Relaxed surfaces of SrBe2N2 (I4/mcm)

Miller indices refer to the conventional cell with roughly a = 5.6 Å, c = 7.3 Å. A slab's termination, or an adsorbate's site, needn't be the most stable one. Unless it was free, the lattice is the bulk crystal's, which may come from another functional.

A (100) slab (32 Be, 32 N and 16 Sr atoms), relaxed in r2SCAN:
80
Lattice="7.5668 0 0 0 11.1951 0 0 0 26.5951" pbc="T T F"
Sr 5.675 0 7.875
Sr 1.892 5.598 7.875
N 4.146 1.896 8.727
Be 0.136 2.222 8.722
Be 3.919 3.376 8.722
N 0.363 3.701 8.727
N 3.42 7.494 8.727
Be 7.431 7.819 8.722
Be 3.648 8.973 8.722
N 7.204 9.299 8.727
N 7.439 0.929 9.534
N 3.655 4.668 9.534
N 0.128 6.527 9.534
N 3.911 10.266 9.534
Be 3.792 0.719 9.752
Be 0.009 4.878 9.752
Be 3.774 6.317 9.752
Be 7.558 10.476 9.752
Sr 1.948 2.804 10.593
Sr 5.732 2.794 10.593
Sr 1.835 8.391 10.593
Sr 5.618 8.402 10.593
Be 0 0.701 11.204
Be 3.783 4.897 11.204
Be 0 6.299 11.204
Be 3.784 10.494 11.204
N 3.723 0.919 11.452
N 7.506 4.678 11.452
N 3.844 6.517 11.452
N 0.061 10.276 11.452
N 0.013 1.868 12.347
N 3.797 3.729 12.347
N 7.553 7.466 12.347
N 3.77 9.327 12.347
Be 3.782 2.072 12.597
Be 7.565 3.526 12.597
Be 3.785 7.67 12.597
Be 0.002 9.123 12.597
Sr 1.892 0 13.288
Sr 5.675 0 13.307
Sr 1.892 5.598 13.307
Sr 5.675 5.598 13.288
Be 7.565 2.072 13.998
Be 3.782 3.526 13.998
Be 0.002 7.67 13.998
Be 3.785 9.123 13.998
N 3.797 1.868 14.248
N 0.013 3.729 14.248
N 3.77 7.466 14.248
N 7.553 9.327 14.248
N 7.506 0.919 15.143
N 3.723 4.678 15.143
N 0.061 6.517 15.143
N 3.844 10.276 15.143
Be 3.783 0.701 15.391
Be 0 4.897 15.391
Be 3.784 6.299 15.391
Be 0 10.494 15.391
Sr 1.948 2.794 16.002
Sr 5.732 2.804 16.002
Sr 1.835 8.402 16.002
Sr 5.618 8.391 16.002
Be 0.009 0.719 16.843
Be 3.792 4.878 16.843
Be 7.558 6.317 16.843
Be 3.774 10.476 16.843
N 3.655 0.929 17.061
N 7.439 4.668 17.061
N 3.911 6.527 17.061
N 0.128 10.266 17.061
N 0.363 1.896 17.868
Be 3.919 2.222 17.874
Be 0.136 3.376 17.874
N 4.146 3.701 17.868
N 7.204 7.494 17.868
Be 3.648 7.819 17.874
Be 7.431 8.973 17.874
N 3.42 9.299 17.868
Sr 1.892 0 18.72
Sr 5.675 5.598 18.72

A (100) slab (16 Be, 16 N and 8 Sr atoms), relaxed in r2SCAN:
40
Lattice="5.5976 0 0 0 7.5668 0 0 0 27.9707" pbc="T T F"
Be 4.783 0 7.92
N 0.65 0 8.15
Be 2.004 0 8.92
N 3.606 0 8.911
Sr 5.472 1.795 9.785
Sr 5.472 5.772 9.785
Be 3.363 0 10.512
N 3.805 3.783 10.716
N 1.768 0 10.829
Be 2.312 3.783 10.765
N 0.975 3.783 11.522
N 4.571 0 11.7
Be 4.926 3.783 11.84
Be 0.628 0 11.939
Sr 2.789 1.806 12.613
Sr 2.789 5.761 12.613
Be 0.781 3.783 13.234
Be 4.818 0 13.364
N 4.757 3.783 13.49
N 0.853 0 13.62
N 1.946 3.783 14.35
N 3.639 0 14.481
Be 3.578 3.783 14.607
Be 2.018 0 14.737
Sr 0.01 1.977 15.358
Sr 0.01 5.589 15.358
Be 2.171 3.783 16.032
Be 3.471 0 16.13
N 3.825 3.783 16.271
N 1.824 0 16.449
N 1.031 3.783 17.142
Be 0.486 0 17.206
N 4.591 0 17.255
Be 5.033 3.783 17.458
Sr 2.924 1.989 18.185
Sr 2.924 5.578 18.185
Be 0.794 3.783 19.051
N 4.791 3.783 19.059
N 2.149 3.783 19.82
Be 3.614 3.783 20.05

A (100) slab (48 Be, 48 N and 24 Sr atoms), relaxed in r2SCAN with the first 44 atoms held:
120
Lattice="7.5668 0 0 0 11.1951 0 0 0 32.1927" pbc="T T F"
Sr 1.892 0 13.298
Sr 5.675 0 13.298
Sr 1.892 5.598 13.298
Sr 5.675 5.598 13.298
Be 0 2.087 14.009
Be 3.783 3.51 14.009
Be 0 7.685 14.009
Be 3.783 9.108 14.009
N 3.783 1.859 14.238
N 0 3.739 14.238
N 3.783 7.456 14.238
N 0 9.337 14.238
N 0 0.94 15.156
N 3.783 4.657 15.156
N 0 6.538 15.156
N 3.783 10.255 15.156
Be 3.783 0.712 15.385
Be 0 4.886 15.385
Be 3.783 6.309 15.385
Be 0 10.484 15.385
Sr 1.892 2.799 16.096
Sr 5.675 2.799 16.096
Sr 1.892 8.396 16.096
Sr 5.675 8.396 16.096
Be 0 0.712 16.808
Be 3.783 4.886 16.808
Be 0 6.309 16.808
Be 3.783 10.484 16.808
N 3.783 0.94 17.037
N 0 4.657 17.037
N 3.783 6.538 17.037
N 0 10.255 17.037
N 0 1.859 17.955
N 3.783 3.739 17.955
N 0 7.456 17.955
N 3.783 9.337 17.955
Be 3.783 2.087 18.184
Be 0 3.51 18.184
Be 3.783 7.685 18.184
Be 0 9.108 18.184
Sr 1.892 0 18.895
Sr 5.675 0 18.895
Sr 1.892 5.598 18.895
Sr 5.675 5.598 18.895
Sr 5.675 0 7.873
Sr 1.892 5.598 7.873
N 4.141 1.894 8.724
Be 0.13 2.224 8.72
Be 3.914 3.373 8.72
N 0.357 3.704 8.724
N 3.426 7.491 8.724
Be 7.436 7.822 8.72
Be 3.653 8.971 8.72
N 7.209 9.301 8.724
N 7.436 0.932 9.534
N 3.653 4.665 9.534
N 0.131 6.53 9.534
N 3.914 10.263 9.534
Be 3.791 0.716 9.751
Be 0.007 4.881 9.751
Be 3.776 6.314 9.751
Be 7.559 10.479 9.751
Sr 1.943 2.804 10.59
Sr 5.726 2.793 10.59
Sr 1.841 8.391 10.59
Sr 5.624 8.402 10.59
Be 7.563 0.702 11.206
Be 3.78 4.896 11.206
Be 0.004 6.299 11.206
Be 3.787 10.494 11.206
N 3.722 0.919 11.449
N 7.506 4.678 11.449
N 3.844 6.517 11.449
N 0.061 10.276 11.449
N 7.559 1.865 12.353
N 3.776 3.732 12.353
N 0.008 7.463 12.353
N 3.791 9.33 12.353
Be 3.769 2.074 12.592
Be 7.553 3.524 12.592
Be 3.798 7.671 12.592
Be 0.014 9.121 12.592
Be 0.014 2.074 19.6
Be 3.798 3.524 19.6
Be 7.553 7.671 19.6
Be 3.769 9.121 19.6
N 3.791 1.865 19.839
N 0.008 3.732 19.839
N 3.776 7.463 19.839
N 7.559 9.33 19.839
N 0.061 0.919 20.744
N 3.844 4.678 20.744
N 7.506 6.517 20.744
N 3.722 10.276 20.744
Be 3.787 0.702 20.987
Be 0.004 4.896 20.987
Be 3.78 6.299 20.987
Be 7.563 10.494 20.987
Sr 1.841 2.804 21.603
Sr 5.624 2.793 21.603
Sr 1.943 8.391 21.603
Sr 5.726 8.402 21.603
Be 7.559 0.716 22.442
Be 3.776 4.881 22.442
Be 0.007 6.314 22.442
Be 3.791 10.479 22.442
N 3.914 0.932 22.659
N 0.131 4.665 22.659
N 3.653 6.53 22.659
N 7.436 10.263 22.659
N 7.209 1.894 23.468
Be 3.653 2.224 23.473
Be 7.436 3.373 23.473
N 3.426 3.704 23.468
N 0.357 7.491 23.468
Be 3.914 7.822 23.473
Be 0.13 8.971 23.473
N 4.141 9.301 23.468
Sr 5.675 0 24.319
Sr 1.892 5.598 24.319
